Relaxed point defects in Cd2Al6Te11 (C2)

Each is one defect in a periodic cell, named by the atoms that it adds and removes. Nearby atoms may have rearranged, and its site needn't be the most stable one. Unless it was free, the lattice is the bulk crystal's, which may come from another functional.

One Al vacancy (Al17Cd6Te33, charge -3), relaxed in r2SCAN+rVV10:
56
Lattice="-6.6951 9.2228 -0.0452 -6.6951 -9.2228 -0.0452 -4.3384 0 14.8868" pbc="T T T"
Te -8.471 -4.587 0.705
Te -8.502 1.578 0.75
Te -1.795 -1.503 0.767
Cd -10.754 -3.095 1.302
Cd -10.812 3.063 1.337
Cd -4.07 0.033 1.375
Te -6.293 -7.834 2.035
Te -6.262 -1.649 2.021
Te -6.283 4.476 2.038
Al -8.099 -6.043 2.841
Al -8.173 -0.012 2.767
Al -8.182 6.165 2.776
Te -10.144 -1.531 3.599
Te -3.42 1.604 3.642
Te -10.18 4.68 3.593
Al -5.648 -3.085 4.141
Al -12.133 0.104 4.132
Al -5.499 3.103 4.129
Te -7.608 1.619 4.826
Te -7.576 7.796 4.796
Te -7.545 -4.622 4.913
Te -11.498 -4.532 6.081
Te -4.758 -1.432 6.075
Te -11.643 1.665 6.099
Al -6.91 -0.061 6.79
Al -6.934 6.14 6.773
Te -8.889 -7.688 7.41
Te -8.84 -1.623 7.405
Te -8.886 4.619 7.395
Al -10.773 0.016 7.859
Al -10.815 -6.335 8.004
Al -10.889 6.106 8.072
Te -6.245 -4.567 8.655
Te -12.916 -1.418 8.688
Te -6.39 1.645 8.782
Te -10.169 -4.552 9.944
Te -10.156 1.603 9.956
Te -10.082 7.84 9.959
Al -12.203 3.224 10.596
Al -12.203 -3.031 10.664
Al -5.525 0.033 10.699
Te -14.229 1.606 11.124
Te -7.558 -1.545 11.206
Te -7.592 4.683 11.199
Al -9.541 -6.14 11.988
Al -9.541 0.003 11.989
Al -9.582 6.21 12.024
Te -11.439 -1.666 12.761
Te -4.749 1.404 12.788
Te -11.405 4.467 12.776
Cd -13.634 0.047 13.418
Cd -6.922 -3.112 13.5
Cd -6.948 3.081 13.475
Te -9.227 -4.601 14.047
Te -15.914 -1.482 14.033
Te -9.224 1.551 14.038

One Al vacancy (Al17Cd6Te33, charge -2, atomic moments summing to 0.6 μB), relaxed in r2SCAN+rVV10:
56
Lattice="-6.6951 9.2228 -0.0452 -6.6951 -9.2228 -0.0452 -4.3384 0 14.8868" pbc="T T T"
Te -8.465 -4.596 0.729
Te -8.508 1.571 0.687
Te -1.761 -1.513 0.779
Cd -10.747 -3.09 1.295
Cd -10.808 3.053 1.327
Cd -4.025 0.006 1.426
Te -6.241 -1.648 2.004
Te -12.983 1.384 2.006
Te -6.267 4.459 2.027
Al -8.167 -0.007 2.721
Al -8.17 6.139 2.775
Al -8.066 -6.035 2.866
Te -10.122 -1.527 3.587
Te -10.17 4.659 3.593
Te -3.382 1.62 3.741
Al -5.612 -3.078 4.12
Al -12.11 0.098 4.139
Al -5.509 3.099 4.125
Te -7.62 1.619 4.799
Te -7.55 7.774 4.793
Te -7.535 -4.573 4.915
Te -11.497 -4.507 6.06
Te -4.753 -1.428 6.069
Te -11.643 1.666 6.112
Al -6.926 -0.073 6.755
Al -6.952 6.138 6.793
Te -8.821 -7.535 7.394
Te -8.846 -1.623 7.412
Te -8.892 4.599 7.399
Al -10.773 0.016 7.874
Al -10.893 -6.235 8.02
Al -10.896 6.094 8.049
Te -6.265 -4.553 8.651
Te -12.922 -1.42 8.696
Te -6.376 1.622 8.764
Te -10.166 -4.532 9.957
Te -10.157 1.598 9.975
Te -10.106 7.808 9.956
Al -12.205 3.226 10.577
Al -12.235 -3.034 10.676
Al -5.537 0.012 10.71
Te -14.272 1.614 11.038
Te -7.583 -1.543 11.204
Te -7.599 4.653 11.204
Al -9.56 -6.143 12
Al -9.545 0.011 12.029
Al -9.584 6.182 12.027
Te -11.447 -1.675 12.765
Te -4.759 1.397 12.786
Te -11.426 4.453 12.771
Cd -13.658 0.012 13.367
Cd -6.93 -3.102 13.506
Cd -6.952 3.077 13.502
Te -9.233 -4.602 14.046
Te -15.93 -1.491 14.022
Te -9.215 1.543 14.099

One interstitial Te atom (Al18Cd6Te34, charge -3, atomic moments summing to 0.3 μB), loosely relaxed in r2SCAN+rVV10:
58
Lattice="-6.6951 9.2228 -0.0452 -6.6951 -9.2228 -0.0452 -4.3384 0 14.8868" pbc="T T T"
Te -8.545 1.625 0.421
Te -8.509 -4.562 0.697
Te -1.707 -1.499 0.766
Cd -10.827 -3.11 1.204
Cd -4.031 -0.035 1.221
Cd -10.728 3.121 1.326
Te -6.217 -1.731 1.889
Te -12.903 1.447 2.019
Te -6.339 4.545 1.972
Al -8.241 -0.086 2.32
Al -8.112 -6.09 2.744
Al -8.173 6.235 2.835
Te -10.12 -1.524 3.407
Te -3.405 1.564 3.493
Te -10.177 4.729 3.638
Al -5.617 2.872 3.816
Al -5.522 -2.878 4.139
Al -12.145 0.028 4.089
Te -7.762 1.469 4.293
Te -7.574 -4.48 4.835
Te -7.66 7.958 4.789
Te -4.663 -1.208 6.034
Te -11.347 1.527 6.107
Te -5.722 3.22 6.394
Te -11.16 -2.935 6.533
Al -6.761 -6.183 6.745
Al -6.614 0.666 6.729
Al -6.978 6.538 7.018
Te -8.752 -7.68 7.31
Te -8.294 -1.156 7.337
Te -8.885 4.803 7.411
Al -10.814 -0.577 7.897
Al -10.86 6.316 7.985
Al -10.693 -6.316 8.312
Te -6.259 -4.45 8.711
Te -13.329 -1.059 9.055
Te -6.045 1.576 9.325
Te -10.151 1.582 9.869
Te -10.114 -4.338 9.987
Te -10.132 7.812 10.064
Al -12.323 -2.924 10.609
Al -12.148 3.101 10.596
Te -14.394 1.804 11.108
Al -5.464 -0.096 11.173
Te -7.568 4.595 11.167
Te -7.642 -1.532 11.279
Al -9.636 0.052 11.957
Al -9.544 6.085 11.984
Al -9.633 -5.938 12.107
Te -11.475 4.466 12.721
Te -11.502 -1.64 12.758
Te -11.321 -7.745 13.067
Cd -13.749 0.016 13.199
Cd -6.956 -3.1 13.532
Cd -6.938 3.052 13.46
Te -15.952 -1.535 13.934
Te -9.253 1.587 14.022
Te -9.291 -4.453 14.186

Te in place of one Cd atom (Al18Cd5Te34, charge +4), relaxed in r2SCAN+rVV10:
57
Lattice="-6.6951 9.2228 -0.0452 -6.6951 -9.2228 -0.0452 -4.3384 0 14.8868" pbc="T T T"
Te -7.981 1.593 0.42
Te -8.563 -4.608 0.617
Te -1.709 -1.466 0.912
Cd -10.771 -3.016 1.249
Te -10.665 2.987 1.273
Cd -4.049 -0.079 1.515
Te -6.29 -7.927 1.792
Te -6.167 -1.86 2
Te -6.228 4.527 2.074
Al -7.914 0.011 2.645
Al -8.18 -6.131 2.664
Al -8.003 6.23 2.931
Te -9.982 -1.394 3.463
Te -3.373 1.562 3.698
Al -12.037 0.102 3.996
Al -5.412 3.146 4.129
Te -9.932 4.689 4.15
Al -5.514 -3.01 4.258
Te -7.53 1.645 4.713
Te -7.573 -4.579 4.767
Te -7.465 7.954 4.852
Te -11.372 -4.475 6.068
Te -4.813 -1.287 6.112
Te -11.44 1.669 6.053
Al -6.768 6.233 6.728
Al -6.96 -6.225 6.772
Al -7.021 0.036 6.787
Te -9.003 4.734 6.952
Te -8.887 -1.598 7.417
Te -8.87 -7.784 7.451
Al -10.808 -6.218 8.038
Al -10.846 -0.063 8.021
Al -10.98 6.241 8.015
Te -6.327 -4.514 8.735
Te -6.354 1.711 8.742
Te -13.028 -1.44 8.771
Te -10.133 -4.56 10.008
Te -10.238 1.571 10.038
Te -10.188 7.825 9.965
Al -12.286 -3.17 10.655
Al -5.626 0.065 10.708
Al -12.298 3.128 10.713
Te -7.77 4.608 11.004
Te -14.333 1.556 11.214
Te -7.652 -1.521 11.264
Al -9.732 -0.124 12.04
Al -9.615 6.2 12.015
Al -9.676 -6.22 12.053
Te -11.461 -1.949 12.825
Te -11.46 4.481 12.797
Te -4.948 1.404 12.853
Cd -13.6 -0.13 13.387
Cd -7.169 3.142 13.383
Cd -6.86 -2.998 13.539
Te -15.964 -1.438 13.992
Te -9.286 -4.567 14.158
Te -9.455 1.376 14.206

Te in place of one Cd atom (Al18Cd5Te34, charge +2), relaxed in r2SCAN+rVV10:
57
Lattice="-6.6951 9.2228 -0.0452 -6.6951 -9.2228 -0.0452 -4.3384 0 14.8868" pbc="T T T"
Te -8.248 1.58 0.639
Te -8.489 -4.597 0.693
Te -1.81 -1.52 0.859
Te -10.747 3.034 1.213
Cd -10.758 -3.076 1.264
Cd -4.096 0.005 1.388
Te -6.446 -7.979 1.949
Te -6.252 -1.737 2.007
Te -6.258 4.486 2.032
Al -8.233 -6.147 2.736
Al -8.103 -0.012 2.765
Al -8.096 6.16 2.841
Te -10.123 -1.483 3.552
Te -3.468 1.552 3.687
Te -10.035 4.598 3.87
Al -12.18 0.037 4.051
Al -5.504 3.119 4.118
Al -5.512 -3.045 4.152
Te -7.595 -4.551 4.796
Te -7.603 1.63 4.805
Te -7.575 7.823 4.859
Te -11.439 -4.487 6.043
Te -11.469 1.646 6.036
Te -4.793 -1.383 6.09
Al -6.937 -6.189 6.788
Al -6.961 -0.01 6.801
Al -6.874 6.152 6.787
Te -8.957 4.628 7.161
Te -8.864 -7.745 7.425
Te -8.881 -1.594 7.394
Al -10.806 -6.187 8.008
Al -10.822 -0.047 8.01
Al -10.872 6.176 8.022
Te -12.992 -1.426 8.743
Te -6.288 -4.5 8.758
Te -6.294 1.679 8.752
Te -10.122 -4.511 9.962
Te -10.154 1.603 9.983
Te -10.121 7.794 9.973
Al -12.237 -3.081 10.682
Al -5.521 0.066 10.723
Al -12.218 3.125 10.702
Te -7.636 4.624 11.112
Te -7.565 -1.501 11.178
Te -14.273 1.587 11.202
Al -9.597 -6.144 12.011
Al -9.564 -0.024 12.036
Al -9.551 6.175 12.039
Te -11.418 -1.764 12.794
Te -4.775 1.411 12.834
Te -11.424 4.475 12.793
Cd -13.633 -0.069 13.433
Cd -6.844 -2.997 13.464
Cd -7.01 3.077 13.451
Te -9.282 -4.419 14.011
Te -15.958 -1.473 14.029
Te -9.284 1.533 14.088

Te in place of one Cd atom (Al18Cd5Te34, charge +3, atomic moments summing to 0.6 μB), relaxed in r2SCAN+rVV10:
57
Lattice="-6.6951 9.2228 -0.0452 -6.6951 -9.2228 -0.0452 -4.3384 0 14.8868" pbc="T T T"
Te -8.138 1.612 0.541
Te -8.523 -4.596 0.652
Te -1.751 -1.506 0.878
Te -10.697 3.026 1.246
Cd -10.757 -3.037 1.262
Cd -4.05 -0.023 1.439
Te -6.376 -7.948 1.873
Te -6.195 -1.779 2.005
Te -6.223 4.495 2.049
Al -8.203 -6.126 2.702
Al -8.008 0.011 2.702
Al -8.039 6.178 2.875
Te -10.05 -1.428 3.511
Te -3.405 1.555 3.695
Al -12.112 0.074 4.024
Te -9.972 4.624 3.997
Al -5.446 3.126 4.125
Al -5.493 -3.027 4.198
Te -7.576 -4.55 4.78
Te -7.556 1.634 4.763
Te -7.519 7.877 4.846
Te -11.463 1.659 6.049
Te -11.408 -4.485 6.058
Te -4.796 -1.336 6.103
Al -6.955 -6.199 6.782
Al -6.989 0.005 6.795
Al -6.826 6.189 6.758
Te -8.988 4.68 7.031
Te -8.868 -7.763 7.443
Te -8.892 -1.599 7.395
Al -10.814 -6.205 8.025
Al -10.838 -0.055 8.016
Al -10.926 6.202 8.017
Te -6.328 1.69 8.748
Te -6.309 -4.509 8.755
Te -13.016 -1.428 8.757
Te -10.14 -4.539 9.989
Te -10.2 1.583 10.011
Te -10.154 7.803 9.968
Al -12.274 -3.125 10.668
Al -5.578 0.055 10.712
Al -12.26 3.122 10.717
Te -7.713 4.615 11.059
Te -7.612 -1.528 11.204
Te -14.31 1.572 11.218
Al -9.649 -6.183 12.036
Al -9.634 -0.076 12.042
Al -9.59 6.187 12.033
Te -11.432 -1.861 12.809
Te -4.873 1.403 12.839
Te -11.443 4.473 12.805
Cd -13.616 -0.094 13.425
Cd -7.105 3.102 13.424
Cd -6.864 -3.003 13.495
Te -15.96 -1.454 14.015
Te -9.303 -4.48 14.092
Te -9.354 1.46 14.136

Te in place of one Al atom (Al17Cd6Te34, charge +1), relaxed in r2SCAN+rVV10:
57
Lattice="-6.6951 9.2228 -0.0452 -6.6951 -9.2228 -0.0452 -4.3384 0 14.8868" pbc="T T T"
Te -8.498 1.606 0.565
Te -8.506 -4.603 0.728
Te -1.748 -1.51 0.784
Cd -10.858 -3.187 1.19
Cd -4.028 0.012 1.316
Cd -10.815 3.078 1.347
Te -6.08 -1.967 1.752
Te -6.296 -7.843 2.015
Te -6.338 4.408 2.041
Al -8.204 -6.167 2.761
Te -8.058 -0.072 2.756
Al -8.179 6.142 2.769
Te -10.36 -1.697 3.607
Te -10.134 4.607 3.645
Te -3.499 1.551 3.66
Al -5.509 -3.081 4.075
Al -12.286 0.026 4.078
Al -5.488 3.178 4.179
Te -7.619 -4.518 4.796
Te -7.663 7.762 4.846
Te -7.629 1.953 5.105
Te -4.817 -1.397 6.03
Te -11.472 1.637 6.028
Te -11.407 -4.427 6.101
Al -6.922 -6.163 6.774
Al -6.924 0.063 6.825
Al -6.918 6.142 6.817
Te -8.863 -7.719 7.381
Te -8.851 -1.54 7.359
Te -8.88 4.612 7.447
Al -10.806 -0.02 8.019
Al -10.841 6.173 7.991
Al -10.774 -6.152 8.052
Te -6.277 -4.486 8.741
Te -12.97 -1.401 8.737
Te -6.235 1.681 8.82
Te -10.095 -4.488 10.003
Te -10.122 1.641 9.972
Te -10.125 7.795 9.966
Al -12.215 -3.044 10.693
Al -12.21 3.127 10.678
Al -5.498 0.05 10.779
Te -14.282 1.592 11.112
Te -7.564 -1.498 11.192
Te -7.575 4.638 11.2
Al -9.542 0.015 12.032
Al -9.552 6.157 12.023
Al -9.556 -6.129 12.053
Te -11.422 -7.816 12.819
Te -11.419 -1.689 12.772
Te -11.444 4.476 12.771
Cd -13.672 -0.089 13.308
Cd -6.934 -3.058 13.49
Cd -6.951 3.054 13.48
Te -15.973 -1.487 14.013
Te -9.21 -4.576 14.095
Te -9.255 1.579 14.07
